Relaxed structures: amorphous SiO2/HfO2 with an oxide layer of 50% Be and 50% Yb

Each slab has the added oxide between SiO2 below and HfO2 above. Learned potentials melted, quenched and relaxed it. DFT then relaxed only its middle, for up to 12 steps.

A slab (Be4Hf24O106Si24Yb4), relaxed in r2SCAN:
162
Lattice="10.5 0 0 0 10.5 0 0 0 29" pbc="T T F"
O 7.549 8.555 5.484
O 10.416 8.448 5.621
O 9.002 6.321 5.665
O 5.518 10.246 5.828
O 6.22 2.295 6.016
Si 8.935 7.883 6.025
O 3.552 1.296 6.125
O 8.865 1.651 6.209
O 2.268 9.375 6.237
O 2.024 6.709 6.278
O 0.997 1.225 6.354
O 0.493 4.634 6.424
Si 5.123 1.172 6.506
O 8.237 4.099 6.475
Si 1.264 8.144 6.524
Si 6.49 9.203 6.563
Si 7.66 2.62 6.728
Si 9.44 5.14 6.694
Si 2.34 0.419 6.76
Si 1.809 5.321 7.144
Si 10.136 1.412 7.179
O 3.163 4.462 7.446
O 5.609 8.139 7.418
O 8.773 8.165 7.634
O 7.305 10.165 7.611
O 9.89 0.076 8.057
O 5.156 1.197 8.144
O 0.75 8.021 8.073
O 10.246 2.674 8.207
O 9.471 5.821 8.171
O 7.465 2.416 8.332
Si 8.641 9.618 8.336
O 2.434 0.303 8.369
O 1.423 5.681 8.697
O 5.323 3.706 8.844
Si 4.047 4.688 8.838
O 4.529 6.225 8.85
Si 0.167 6.698 8.87
Si 5.025 7.752 8.894
Si 6.013 2.256 9.041
O 3.753 8.69 9.311
Si 2.824 9.959 9.675
Si 10.264 2.724 9.94
O 6.26 7.802 9.915
O 8.412 9.411 9.919
O 3.332 4.548 10.234
O 0.963 3.661 10.425
O 10.241 7.011 10.36
O 3.666 0.561 10.524
O 6.385 1.67 10.478
O 0.108 1.27 10.625
O 1.498 9.582 10.57
O 8.931 3.318 10.753
Si 7.315 8.596 10.809
Si 2.246 4.116 11.321
Si 0.793 0.162 11.604
O 6.436 9.689 11.606
Si 6.351 0.773 11.798
Si 9.565 6.866 11.806
O 8.097 7.554 11.762
Si 3.397 1.312 11.931
O 2.985 2.832 11.985
Si 8.821 3.826 12.34
O 1.904 5.163 12.446
O 9.54 5.327 12.359
O 4.936 1.252 12.504
O 2.09 0.566 12.56
O 10.179 10.218 12.722
O 7.434 1.177 12.944
O 0.005 7.582 12.896
O 7.373 4.194 13.053
O 9.499 2.702 13.285
Be 9.206 1.125 13.481
Be 0.005 8.915 13.672
Yb 0.879 5.879 14.076
O 5.984 6.307 14.315
Hf 6.075 1.884 14.402
Si 6.517 4.782 14.396
O 5.309 3.697 14.458
O 4.981 0.381 14.764
O 9.339 0.792 14.998
O 0.195 8.676 15.175
O 10.48 4.479 15.367
O 7.491 8.644 15.495
O 2.141 6.118 15.694
Hf 5.851 7.647 15.737
O 7.429 4.642 15.754
O 4.005 8.489 15.848
Yb 9.112 2.939 15.853
O 7.14 1.815 15.952
Hf 9.116 9.673 16.085
Hf 3.848 10.487 16.236
O 2.449 1.39 16.31
Yb 1.412 4.527 16.943
Yb 2.05 7.856 16.946
O 0.212 2.696 17.519
O 5.85 6.658 17.46
O 5.267 0.142 17.573
O 0.105 10.042 17.588
O 8.088 10.422 17.61
O 5.489 3.082 17.745
O 8.126 3.14 17.867
Hf 6.735 4.805 17.936
Hf 1.46 1.016 18.001
O 2.768 9.773 17.965
Hf 6.892 1.449 18.081
O 1.007 6.334 18.098
O 3.409 7.074 18.441
O 2.853 4.453 18.643
O 8.671 8.146 18.628
Be 4.9 7.3 18.701
O 8.327 5.427 18.815
Be 2.502 5.96 18.844
O 3.043 1.513 19.176
Hf 9.575 2.961 19.325
Hf 4.249 3.195 19.311
Hf 9.824 6.654 19.323
Hf 9.352 9.907 19.268
Hf 4.289 10.21 19.341
O 8.279 1.319 19.601
O 5.307 8.502 19.596
O 0.311 1.3 19.727
O 5.649 4.711 19.689
O 5.548 1.324 19.774
O 0.15 4.659 19.803
O 0.322 8.425 19.851
O 4.319 3.075 21.408
O 9.571 3.078 21.398
O 4.32 6.571 21.407
O 9.571 6.57 21.398
O 4.324 10.071 21.406
O 9.574 10.07 21.398
O 1.598 3.066 21.6
O 6.846 3.07 21.603
O 1.599 6.566 21.602
O 6.848 6.569 21.603
O 1.601 10.067 21.597
O 6.848 10.069 21.599
Hf 0.489 1.315 21.882
Hf 5.736 1.318 21.891
Hf 0.485 4.816 21.885
Hf 5.733 4.82 21.893
Hf 0.488 8.315 21.882
Hf 5.737 8.32 21.891
Hf 3.069 3.065 22.992
Hf 8.323 3.069 22.985
Hf 3.071 6.565 22.992
Hf 8.324 6.567 22.986
Hf 3.071 10.065 22.989
Hf 8.325 10.068 22.983
O 1.924 1.314 23.413
O 4.367 1.319 23.363
O 7.179 1.318 23.413
O 9.618 1.321 23.352
O 1.923 4.814 23.415
O 4.364 4.82 23.366
O 7.177 4.819 23.416
O 9.617 4.822 23.359
O 1.924 8.317 23.413
O 4.366 8.318 23.363
O 7.178 8.32 23.414
O 9.619 8.318 23.354

A slab (Be4Hf24O106Si24Yb4), relaxed in r2SCAN:
162
Lattice="10.5 0 0 0 10.5 0 0 0 28" pbc="T T F"
O 5.884 4.93 5.087
O 6.747 2.186 5.173
O 7.482 9.965 5.239
O 4.007 6.961 5.371
O 6.456 7.503 5.385
O 4.28 2.982 5.536
O 2.08 8.963 5.579
O 2.395 1.121 5.655
Si 5.82 3.424 5.742
O 1.711 3.65 5.739
O 1.597 6.34 5.708
Si 5.43 6.338 5.814
Si 7.099 0.85 6.039
Si 2.645 7.499 6.061
O 8.898 7.745 6.097
Si 7.484 8.54 6.051
Si 2.865 2.581 6.176
O 9.919 5.189 6.158
Si 1.023 4.974 6.35
Si 1.762 10.338 6.41
O 0.201 0.15 6.739
O 5.765 0.5 6.939
Si 9.241 6.435 6.988
O 8.332 1.097 7.059
O 6.34 3.605 7.283
O 5.428 6.012 7.429
O 7.07 8.876 7.599
O 7.943 5.783 7.679
O 2.886 7.628 7.665
O 3.097 2.569 7.775
Si 9.657 0.679 7.869
O 2.472 10.2 7.853
O 1.308 4.886 7.952
Si 6.574 5.019 8.066
O 10.321 6.966 8.109
Si 6.027 9.979 8.189
Si 3.154 8.936 8.587
O 10.076 2.051 8.664
O 4.735 9.194 8.717
O 9.372 9.999 9.004
Si 0.658 5.918 9.068
Si 3.15 2.612 9.371
O 6.463 0.355 9.511
O 6.441 4.693 9.635
O 3.991 1.289 9.71
O 3.96 3.882 10.007
O 10.09 5.173 10.012
O 2.531 9.042 10.016
O 1.716 2.494 10.101
O 1.72 6.619 10.109
Si 0.192 1.967 10.19
Si 5.336 0.977 10.523
Si 9.619 9.705 10.622
Si 5.429 4.007 10.721
O 0.08 0.516 10.937
Si 1.662 8.043 10.903
O 0.117 8.439 10.95
O 5.835 2.442 11.12
O 9.823 2.885 11.165
Si 9.984 4.458 11.462
O 4.792 10.326 11.535
O 8.364 9.39 11.575
O 5.026 7.742 11.817
O 5.436 5.042 11.983
O 0.911 4.694 12.264
O 2.512 8.459 12.276
Si 4.146 9.025 12.276
O 8.789 4.853 12.405
Be 7.573 8.554 12.633
Si 5.673 6.499 12.704
O 7.295 6.888 12.782
Be 8.121 5.657 13.458
O 4.118 9.579 13.796
Si 0.75 4.917 13.86
O 7.037 9.262 13.908
O 0.093 6.389 14.039
O 0.043 9.811 14.074
Yb 2.088 10.457 14.138
O 5.108 6.661 14.181
O 10.39 3.637 14.49
Be 8.856 3.523 14.806
O 2.036 4.671 14.819
Yb 8.602 10.439 14.775
O 8.046 4.949 14.912
O 2.105 1.789 15.114
Hf 0.279 8.022 15.062
Yb 5.38 8.513 15.177
O 8.352 2.103 15.283
Be 1.306 3.149 15.27
O 2.138 8.743 15.275
O 8.963 8.429 15.702
O 6.318 9.853 16.734
O 6.436 7.097 16.811
O 1.02 7.156 16.837
O 3.776 7.183 16.837
O 3.746 10.436 16.818
O 1.154 3.31 16.868
O 3.7 3.41 16.937
Yb 2.604 5.267 16.888
Hf 7.51 5.279 16.885
O 6.443 3.503 16.959
O 8.748 0.117 17.057
O 1.176 10.477 17.063
Hf 2.615 1.686 17.181
Hf 7.936 2.063 17.313
Hf 2.568 8.81 17.293
Hf 7.882 8.619 17.419
O 8.944 3.901 17.454
O 8.809 6.594 17.703
Hf 5.059 3.5 18.439
Hf 5.211 10.43 18.404
Hf 10.343 0.065 18.504
Hf 0.096 3.421 18.518
Hf 5.11 6.977 18.476
O 3.997 5.281 18.612
Hf -0.001 7.098 18.568
O 4.09 1.654 18.657
O 6.604 1.611 18.821
O 9.357 1.823 18.755
O 1.036 5.265 18.843
O 4.057 8.772 18.759
O 9.359 8.815 18.77
O 1.373 1.777 18.937
O 6.534 5.288 18.85
O 1.347 8.688 18.965
O 6.578 8.69 19.01
O 0.156 3.481 20.603
O 5.407 3.48 20.597
O 0.158 6.979 20.593
O 5.409 6.981 20.59
O 0.16 10.493 20.593
O 5.411 10.491 20.595
O 2.681 3.479 20.797
O 7.932 3.484 20.8
O 2.68 6.977 20.781
O 7.932 6.985 20.788
O 2.684 10.483 20.784
O 7.934 10.487 20.791
Hf 1.565 1.73 21.083
Hf 6.816 1.734 21.085
Hf 1.564 5.228 21.082
Hf 6.816 5.233 21.079
Hf 1.569 8.731 21.07
Hf 6.819 8.735 21.078
Hf 4.152 3.478 22.18
Hf 9.4 3.483 22.186
Hf 4.149 6.978 22.169
Hf 9.4 6.983 22.175
Hf 4.15 10.48 22.174
Hf 9.404 10.484 22.178
O 5.44 5.232 22.546
O 0.192 8.735 22.537
O 5.44 8.731 22.542
O 0.192 1.73 22.557
O 3.001 1.726 22.609
O 5.44 1.732 22.554
O 8.253 1.733 22.613
O 0.191 5.235 22.554
O 3.002 5.233 22.606
O 8.251 5.238 22.608
O 3.002 8.728 22.595
O 8.253 8.734 22.606

A slab (Be4Hf24O106Si24Yb4), relaxed in r2SCAN:
162
Lattice="10.5 0 0 0 10.5 0 0 0 28" pbc="T T F"
O 0.84 8.941 5.312
O 9.098 7.178 5.554
O 5.346 7.885 5.631
O 3.725 9.862 5.575
O 8.989 4.465 5.817
O 6.382 10.398 5.766
O 1.665 0.791 5.879
O 8.192 1.866 5.972
O 2.261 3.598 6.043
O 4.191 5.452 6.007
O 6.791 5.821 6.032
Si 2.143 9.735 6.016
Si 9.937 8.491 6.091
Si 5.168 9.394 6.199
O 8.937 9.77 6.181
Si 8.383 5.905 6.301
Si 5.375 6.476 6.43
Si 7.77 0.373 6.48
Si 1.586 2.216 6.641
Si 9.028 3.075 6.668
O 0.037 2.566 6.847
Si 2.922 4.879 6.835
O 1.899 6.135 7.074
O 2.336 8.826 7.377
O 10.449 7.977 7.545
O 5.347 9.317 7.827
O 8.534 5.994 7.926
Si 1.474 7.513 7.854
O 2.355 1.893 8.027
O 5.153 6.781 8.027
O 7.542 0.557 8.075
O 8.458 3.424 8.166
O 3.437 4.273 8.266
Si 5.214 8.133 8.942
Si 8.52 4.809 9.037
Si 2.932 2.97 9.081
O 1.334 7.074 9.387
Si 8.013 0.746 9.634
O 9.664 0.691 9.804
O 4.34 2.402 9.762
O 7.108 5.077 9.796
O 6.417 7.708 9.945
O 4.023 8.71 9.914
O 9.694 4.675 10.105
O 7.089 2.037 10.167
O 1.906 3.327 10.24
Si 6.235 6.201 10.614
O 1.91 10.242 10.573
O 4.645 5.852 10.667
O 7.536 10.079 10.699
Si 5.577 2.188 10.777
Si 0.768 7.522 10.836
O 10.355 8.849 10.815
Si 0.23 10.443 10.86
Si 3.02 9.145 11.101
O 5.296 0.644 11.414
O 2.267 7.71 11.509
Si 9.947 4.945 11.681
Be 3.48 6.332 11.687
O 0.016 6.448 11.715
Si 2.028 3.653 11.836
Si 6.621 10.297 12.012
O 6.661 6.103 12.15
O 5.394 3.05 12.162
O 3.004 4.86 12.183
O 0.15 0.678 12.262
O 0.521 3.935 12.28
O 2.371 2.264 12.588
O 8.716 4.759 12.646
O 3.641 9.501 12.566
Hf 5.165 5.044 13.021
O 4.257 6.836 12.976
O 6.139 9.064 12.973
Be 1.293 1.19 13.078
O 7.225 0.765 13.175
Yb 4.016 1.115 13.222
Be 4.681 8.266 13.358
O 2.075 0.426 14.164
Si 8.401 4.899 14.226
O 6.777 4.694 14.285
O 1.415 7.562 14.576
Yb 6.879 2.488 14.741
O 4.306 4.113 14.685
Hf 7.091 9.855 14.81
O 4.326 8.384 14.939
O 8.596 8.695 14.896
O 5.105 0.936 14.954
O 8.825 3.521 15.021
O 9.259 6.018 15.016
Hf 2.38 9.184 15.015
O 1.737 4.662 15.176
Be 1.406 6.18 15.212
O 8.04 0.868 15.61
Si 3.197 4.314 15.842
Hf 9.732 7.798 16.275
O 0.857 9.459 16.489
Yb 10.016 4.495 16.633
O 6.059 6.448 16.611
O 6.014 2.557 16.692
O 3.179 2.874 16.741
O 0.776 6.397 16.672
O 6.129 9.575 16.654
O 3.404 9.87 16.693
O 0.347 2.501 16.842
Yb 9.78 0.655 16.86
Hf 4.863 7.931 16.885
Hf 4.535 1.162 16.987
O 3.361 5.529 16.965
O 8.902 9.229 17.51
O 8.83 6.625 17.57
O 8.309 4.182 17.873
Hf 1.721 2.485 18.247
Hf 7.1 5.979 18.204
O 3.293 7.885 18.201
Hf 7.097 2.737 18.332
Hf 1.964 6.311 18.293
Hf 2.023 9.635 18.28
O 8.311 1.107 18.351
Hf 7.262 9.831 18.352
O 3.1 0.999 18.451
O 1.016 4.434 18.647
O 0.638 0.745 18.73
O 5.77 0.87 18.689
O 6.135 7.954 18.716
O 5.92 4.385 18.844
O 0.821 7.957 18.808
O 1.865 2.647 20.404
O 7.113 2.659 20.396
O 7.117 6.144 20.396
O 1.867 6.153 20.403
O 1.863 9.65 20.404
O 7.111 9.646 20.395
O 4.587 2.652 20.591
O 9.839 2.652 20.59
O 4.59 6.15 20.589
O 9.842 6.152 20.595
O 4.586 9.652 20.591
O 9.837 9.652 20.59
Hf 0.456 0.901 20.886
Hf 5.703 0.901 20.879
Hf 0.459 4.401 20.887
Hf 5.71 4.401 20.881
Hf 0.458 7.902 20.888
Hf 5.705 7.901 20.878
Hf 3.124 2.649 21.986
Hf 8.371 2.651 21.98
Hf 3.127 6.149 21.984
Hf 8.371 6.148 21.982
Hf 3.121 9.649 21.987
Hf 8.37 9.649 21.979
O 7.08 0.902 22.344
O 7.081 7.898 22.348
O 1.83 0.9 22.358
O 4.273 0.901 22.411
O 9.52 0.9 22.408
O 1.835 4.402 22.356
O 4.277 4.4 22.409
O 7.083 4.403 22.357
O 9.524 4.399 22.41
O 1.833 7.902 22.36
O 4.275 7.899 22.408
O 9.522 7.902 22.412

A slab (Be4Hf24O106Si24Yb4), relaxed in r2SCAN:
162
Lattice="10.5 0 0 0 10.5 0 0 0 29" pbc="T T F"
O 9.739 0.756 5.471
O 1.187 9.284 5.601
O 9.006 8.667 5.799
O 8.738 3.546 5.898
O 8.251 6.157 5.883
Si 10.173 9.781 6.057
O 3.973 8.956 6.2
O 6.047 0.08 6.316
O 2.245 6.961 6.258
Si 9.345 2.083 6.382
O 5.645 2.652 6.407
O 3.972 4.904 6.407
O 6.487 8.022 6.469
Si 2.411 8.58 6.473
Si 8.047 7.609 6.596
Si 8.325 4.835 6.819
O 3.032 2.526 6.925
Si 5.438 9.182 6.875
O 0.265 2.458 7.048
Si 4.377 3.445 7.039
Si 6.451 1.424 7.12
O 8.058 1.578 7.242
Si 2.793 5.747 7.186
Si 1.647 2.975 7.68
O 1.712 4.614 7.658
O 6.914 4.845 7.666
O 10.213 9.863 7.678
O 9.506 5.06 7.932
O 2.159 9.079 8.008
O 8.411 7.379 8.205
O 3.34 6.514 8.499
O 5.422 9.258 8.518
O 4.755 3.789 8.599
O 0.404 7.352 8.602
Si 0.667 8.96 8.622
O 5.941 1.275 8.652
Si 9.608 6.411 8.83
Si 6.05 4.673 9.047
O 1.731 2.239 9.109
O 5.692 6.226 9.427
Si 5.798 10.443 9.534
Si 4.167 6.411 9.935
O 0.549 9.515 10.155
O 7.279 10.296 10.183
O 6.677 3.926 10.315
O 9.154 6.234 10.392
O 4.66 10.476 10.613
Si 1.784 2.459 10.718
O 1.768 4.051 11.02
O 4.339 4.978 11.046
O 3.842 7.534 11.04
O 0.684 1.431 11.314
Be 3.231 3.886 11.418
O 3.255 2.256 11.504
Si 0.277 10.38 11.507
Si 5.969 4.581 11.641
O 7.715 8.219 11.592
Si 8.245 6.707 11.667
Si 7.699 9.832 11.657
O 6.923 5.823 11.944
O 9.227 10.309 11.984
Yb 4.463 0.526 12.498
Si 3.672 7.557 12.696
O 5.758 3.524 12.763
O 1.166 9.816 12.769
O 6.723 10.494 12.795
O 9.121 6.548 13.018
O 2.193 7.158 13.077
O 4.69 6.427 13.296
O 4.15 8.997 13.416
Be 5.941 2.634 13.962
O 4.666 1.787 14.233
Be 1.295 6.758 14.185
Si 0.821 9.498 14.347
Si 9.091 7.249 14.49
O 0.132 7.949 14.489
O 7.191 2.482 14.83
Si 4.789 5.821 14.802
O 8.123 8.472 14.755
Yb 7.683 0.034 14.869
O 10.34 0.149 14.907
O 3.839 4.514 15.072
O 6.314 5.452 15.095
O 1.22 5.655 15.193
O 2.126 9.199 15.242
Hf 7.792 4.232 15.639
O 9.097 6 15.552
Hf 4.106 9.153 15.611
O 1.554 2.327 15.699
Hf 3.443 2.481 15.673
O 9.703 3.53 15.755
O 4.119 6.999 15.79
Be 10.458 5.042 15.945
O 5.919 10.071 15.998
O 3.475 0.54 16.334
Hf 10.286 1.712 16.427
O 8.681 0.399 16.732
Yb 2.597 5.438 16.808
O 3.601 3.505 17.41
O 7.417 4.07 17.489
O 0.533 5.078 17.497
O 4.151 8.966 17.698
O 0.808 0.261 17.802
Yb 9.586 9.253 17.846
O 7.534 8.753 17.911
Hf 6.212 10.372 18.071
Hf 2.877 0.106 18.237
O 9.77 2.311 18.425
O 4.603 1.089 18.663
O 2.386 6.688 18.661
O 7.218 1.321 18.809
O 9.432 7.156 18.981
O 5.626 6.628 19.105
Hf 7.727 3.149 19.157
Hf 3.929 2.984 19.317
Hf 0.373 5.733 19.274
Hf 3.947 7.736 19.315
Hf 7.311 7.525 19.394
O 2.266 1.596 19.47
Hf 0.31 1.233 19.65
O 5.818 3.754 19.76
O 2.382 4.249 19.829
O 9.361 4.446 19.833
O 5.907 9.161 19.767
O 2.583 9.301 19.757
O 9.583 10.071 19.758
O 0.601 2.801 21.392
O 4.126 2.802 21.395
O 7.614 2.8 21.398
O 0.616 8.052 21.391
O 4.136 8.054 21.388
O 7.626 8.051 21.393
O 0.617 0.08 21.584
O 4.121 0.081 21.582
O 7.62 0.081 21.59
O 0.618 5.327 21.59
O 4.124 5.329 21.591
O 7.62 5.33 21.596
Hf 2.369 4.221 21.875
Hf 5.871 4.216 21.884
Hf 9.366 4.215 21.881
Hf 2.37 9.471 21.868
Hf 5.872 9.466 21.872
Hf 9.368 9.466 21.874
Hf 0.613 1.553 22.976
Hf 4.118 1.552 22.976
Hf 7.616 1.553 22.983
Hf 0.622 6.805 22.977
Hf 4.127 6.807 22.976
Hf 7.624 6.807 22.983
O 2.36 2.851 23.343
O 2.377 8.105 23.34
O 2.367 0.412 23.393
O 5.863 0.406 23.399
O 9.368 0.407 23.401
O 5.865 2.849 23.361
O 9.359 2.85 23.359
O 2.373 5.665 23.399
O 5.871 5.661 23.408
O 9.375 5.659 23.405
O 5.877 8.103 23.351
O 9.373 8.102 23.354

A slab (Be4Hf24O106Si24Yb4), relaxed in r2SCAN:
162
Lattice="10.5 0 0 0 10.5 0 0 0 28" pbc="T T F"
O 0.157 7.94 5.123
O 8.508 2.124 5.155
O 2.84 7.321 5.205
O 8 7.351 5.166
O 0.565 1.267 5.31
O 2.162 9.77 5.319
O 5.884 2.443 5.395
O 5.411 6.386 5.37
O 3.276 1.653 5.526
O 7.429 4.682 5.523
O 9.048 9.944 5.521
Si 1.643 8.293 5.702
Si 9.534 1 5.788
Si 7.337 3.072 5.829
Si 6.974 6.236 5.842
Si 9.2 8.319 5.772
Si 1.981 0.748 5.935
Si 3.934 6.487 6.064
Si 4.66 1.943 6.345
O 3.195 5.057 6.29
O 4.979 0.571 7.16
O 1.437 8.235 7.299
O 9.583 1.3 7.392
O 7.467 2.858 7.437
O 4.41 3.12 7.434
O 7.012 6.582 7.443
O 9.196 7.953 7.375
O 4.149 7.168 7.506
O 1.915 0.639 7.58
Si 3.121 4.091 7.577
O 1.792 3.168 7.71
O 7.395 0.229 8.007
Si 8.22 1.629 8.195
Si 5.835 0.018 8.413
Si 8.152 7.243 8.403
Si 1.863 1.843 8.672
O 5.647 8.96 8.702
O 9.12 5.912 8.818
Si 4.379 7.991 8.868
Si 1.668 8.087 8.906
O 3.531 4.667 9.008
O 3.063 8.906 9.167
O 1.951 6.547 9.324
O 0.583 1.767 9.709
O 3.089 1.771 9.701
O 8.424 2.206 9.659
O 5.717 0.914 9.798
O 4.493 6.898 10.049
O 7.749 7.457 9.978
Si 3.24 5.834 10.05
O 0.571 8.469 10.064
Si 8.624 6.046 10.347
O 7.769 4.749 10.784
Si 8.211 3.198 10.916
Si 5.823 1.456 11.333
Si 3.051 1.776 11.332
Si 0.332 2.127 11.273
O 9.834 6.373 11.363
O 9.719 3.281 11.529
O 2.932 5.285 11.486
Si 0.123 7.813 11.518
O 4.513 2.357 11.74
O 7.074 2.415 11.732
O 1.762 2.735 11.827
O 2.848 0.372 12.047
O 9.516 8.883 12.02
O 10.32 0.884 12.156
O 5.856 0.195 12.329
O 1.155 7.432 12.723
Si 9.671 10.161 12.974
Yb 1.737 5.265 13.069
Be 6.777 10.123 13.411
O 8.241 0.012 13.665
Yb 4.043 10.348 13.685
O 3.541 8.21 14.034
O 0.204 3.998 14.316
O 0.035 9.783 14.29
O 5.944 9.354 14.392
O 3.28 4.913 14.504
Yb 1.567 8.317 14.833
Be 0.545 2.639 14.924
O 1.997 2.181 14.985
O 4.718 1.475 15.097
O 8.983 5.868 15.232
O 1.113 6.141 15.334
O 2.662 10.088 15.421
Hf 3.7 3.239 15.524
Si 10.339 5.101 15.479
O 6.251 6.654 15.503
Hf 4.925 8.036 15.472
Yb 8.924 10.321 15.845
O 10.228 1.732 15.945
Be 2.621 5.667 15.868
O 7.404 1.602 16.329
Hf 1.643 0.775 16.467
O 3.134 7.122 16.562
Hf 7.811 6.556 16.724
O 2.62 4.37 16.8
O 8.201 8.566 16.797
O 0.41 9.585 16.847
O 5.309 3.404 16.877
O 10.268 4.231 16.895
O 5.205 9.48 16.916
Hf 5.445 1.244 16.976
Hf 8.781 2.623 17.292
O 3.165 1.768 17.365
O 7.86 4.492 17.672
O 9.622 6.715 18.024
O 9.081 0.433 18.088
O 6.402 6.591 18.198
O 6.446 0.366 18.547
Hf 9.847 8.805 18.46
Hf 5.902 4.563 18.598
Hf 2.871 7.084 18.58
Hf 6.208 8.827 18.617
Hf 2.799 3.713 18.687
O 4.09 5.426 18.73
Hf 10.233 5.007 18.847
Be 7.837 0.893 18.889
O 1.544 5.561 18.889
O 8.02 2.445 19.146
O 0.896 3.083 19.109
O 1.157 8.158 19.138
O 4.635 2.97 19.244
O 4.425 8.159 19.216
O 8.049 8.428 19.299
O 2.792 4.204 20.815
O 6.29 4.211 20.812
O 9.791 4.205 20.81
O 2.793 9.453 20.814
O 6.291 9.46 20.81
O 9.788 9.456 20.811
O 2.79 1.675 21.006
O 6.29 1.683 21.004
O 9.791 1.678 21.006
O 2.79 6.925 21.008
O 6.29 6.933 21.011
O 9.791 6.928 21.001
Hf 1.042 2.792 21.296
Hf 4.54 2.796 21.296
Hf 8.041 2.796 21.293
Hf 1.041 8.041 21.293
Hf 4.539 8.044 21.298
Hf 8.041 8.046 21.294
Hf 2.79 0.206 22.398
Hf 6.29 0.21 22.394
Hf 9.789 0.207 22.396
Hf 2.79 5.456 22.399
Hf 6.29 5.459 22.399
Hf 9.79 5.458 22.393
O 1.04 1.353 22.825
O 4.54 1.355 22.822
O 8.039 1.357 22.819
O 1.04 4.162 22.767
O 4.541 4.163 22.77
O 8.041 4.164 22.767
O 1.037 6.604 22.822
O 4.538 6.605 22.826
O 8.043 6.606 22.821
O 1.039 9.412 22.764
O 4.542 9.414 22.771
O 8.04 9.414 22.769

A slab (Be4Hf24O106Si24Yb4), relaxed in r2SCAN:
162
Lattice="10.5 0 0 0 10.5 0 0 0 29" pbc="T T F"
O 2.934 7.616 5.338
O 2.021 5.082 5.492
O 2.283 10.496 5.706
O 10.009 3.853 5.857
O 4.697 5.555 5.896
Si 3.159 6.142 6.022
O 1.854 2.555 6.111
O 7.084 4.106 6.112
Si 2.674 8.983 6.22
Si 1.091 3.98 6.29
O 6.705 0.15 6.47
Si 2.622 1.268 6.69
O 4.266 1.364 6.678
Si 8.585 3.684 6.703
O 9.384 10.019 6.667
Si 6.032 5.204 6.786
O 4.204 9.258 6.797
O 8.49 2.088 7.047
O 6.965 6.523 7.04
Si 5.177 0.056 7.077
O 1.292 8.655 7.051
Si 8.154 0.487 7.198
O 9.471 7.399 7.27
Si 10.236 8.835 7.463
O 2.877 6.383 7.609
O 1.141 4.42 7.856
O 8.774 4.814 7.884
Si 8.352 6.4 7.902
O 2.164 1.002 8.25
O 5.543 4.683 8.26
O 5.476 10.496 8.64
Si 2.068 5.465 8.672
O 8.065 0.122 8.776
O 10.206 9.215 9.043
O 4.154 2.458 9.307
O 7.886 7.003 9.354
Si 4.619 4.015 9.457
Si 2.94 1.394 9.646
O 3.215 4.8 9.578
O 1.181 6.331 9.706
Si 9.159 10.129 9.861
Si 5.229 10.122 10.175
O 3.646 0.077 10.361
O 5.81 8.579 10.361
O 9.921 0.859 10.505
O 1.795 2.1 10.53
Si 7.314 7.933 10.559
O 5.355 4.182 10.897
O 8.335 9.173 10.875
O 6.078 0.525 11.214
Si 0.36 1.914 11.303
Si 1.028 6.499 11.299
O 10.034 3.265 11.559
O 9.989 6.851 11.572
O 7.402 7.017 11.913
O 1.922 7.712 11.91
O 1.47 5.166 12.143
Si 5.242 3.939 12.497
Si 6.463 1.01 12.705
O 0.794 1.195 12.695
Si 8.811 6.691 12.66
Be 9.456 3.811 12.832
O 5.877 2.499 12.891
O 3.673 3.89 13.047
O 7.989 0.775 13.155
O 4.044 8.644 13.204
Si 2.678 7.868 13.334
Si 2.41 4.862 13.422
O 5.971 5.055 13.354
O 9.011 5.253 13.373
O 8.961 7.861 13.826
O 5.762 0.051 13.865
O 2.928 6.338 13.931
O 9.542 2.985 14.149
Be 4.781 9.469 14.151
O 1.74 8.686 14.433
Hf 0.145 1.395 14.483
O 1.685 4.053 14.646
Yb 7.729 9.759 14.606
O 9.846 10.195 15.068
Yb 6.143 5.787 15.197
O 6.338 8.063 15.177
O 2.091 1.048 15.284
Hf 10.306 8.187 15.295
Yb 9.944 4.443 15.636
O 0.442 6.339 15.791
O 4.315 9.42 15.813
Yb 3.123 2.913 15.869
O 4.78 4.312 16.235
O 7.962 5.328 16.235
Hf 2.433 9.895 16.238
O 0.079 2.281 16.418
Si 5.338 8.283 16.429
O 4.548 6.881 16.539
O 7.254 0.268 16.624
O 8.831 8.326 16.639
Be 1.463 6.957 16.73
O 1.204 8.489 16.858
O 4.317 1.627 17.224
O 7.761 2.825 17.184
O 2.541 3.788 17.731
Hf 6.207 1.685 17.844
Hf 4.112 5.306 17.82
O 2.367 6.42 17.801
O 6.034 8.674 17.841
Hf 8.259 9.638 17.928
Hf 9.494 2.1 17.994
O 9.795 4.118 18.006
Hf 7.734 4.646 18.077
O 10.068 0.072 18.248
O 2.582 10.491 18.191
O 6.11 5.973 18.368
Be 3.695 1.104 18.637
O 6.087 3.478 18.968
O 7.768 1.008 19.109
O 5.128 0.822 19.492
Hf 1.573 3.71 19.502
Hf 1.13 0.054 19.604
Hf 1.761 6.931 19.64
Hf 6.031 7.571 19.624
O 0.892 8.641 19.649
O 7.611 9.066 19.742
O 2.811 1.935 19.816
O 0.104 2.066 19.848
O 3.228 5.165 19.802
O 4.03 8.016 19.94
O 8.252 4.689 20.085
O 0.546 5.393 20.058
Hf 6.609 0.152 20.764
Hf 6.556 3.954 20.925
O 5.604 5.864 20.932
O 8.035 7.073 21.216
O 7.366 2.174 21.411
O 6.02 8.566 21.416
O 2.493 10.374 21.414
O 2.128 3.73 21.54
O 0.004 10.349 21.538
O 2.347 6.99 21.554
Hf 3.704 1.738 21.676
Hf 9.31 1.595 21.828
O 4.753 3.556 21.829
Hf 9.343 5.418 21.794
O 10.39 7.208 21.792
Hf 3.647 5.351 21.854
Hf 3.936 8.775 21.863
O 9.999 3.514 22.033
O 4.931 0.198 22.101
O 8.003 0.011 22.197
Hf 9.006 8.717 22.199
O 7.434 4.93 22.574
Hf 6.561 6.794 22.653
O 4.565 6.941 22.914
Hf 1.311 10.447 23.127
Hf 1.135 3.563 23.234
O 2.524 1.779 23.339
Hf 1.25 7.101 23.253
O 0.019 1.597 23.521
O 2.604 8.826 23.493
O 2.516 5.205 23.562
O 0.04 5.388 23.574
O 7.836 7.921 23.604
O 0.077 8.858 23.678
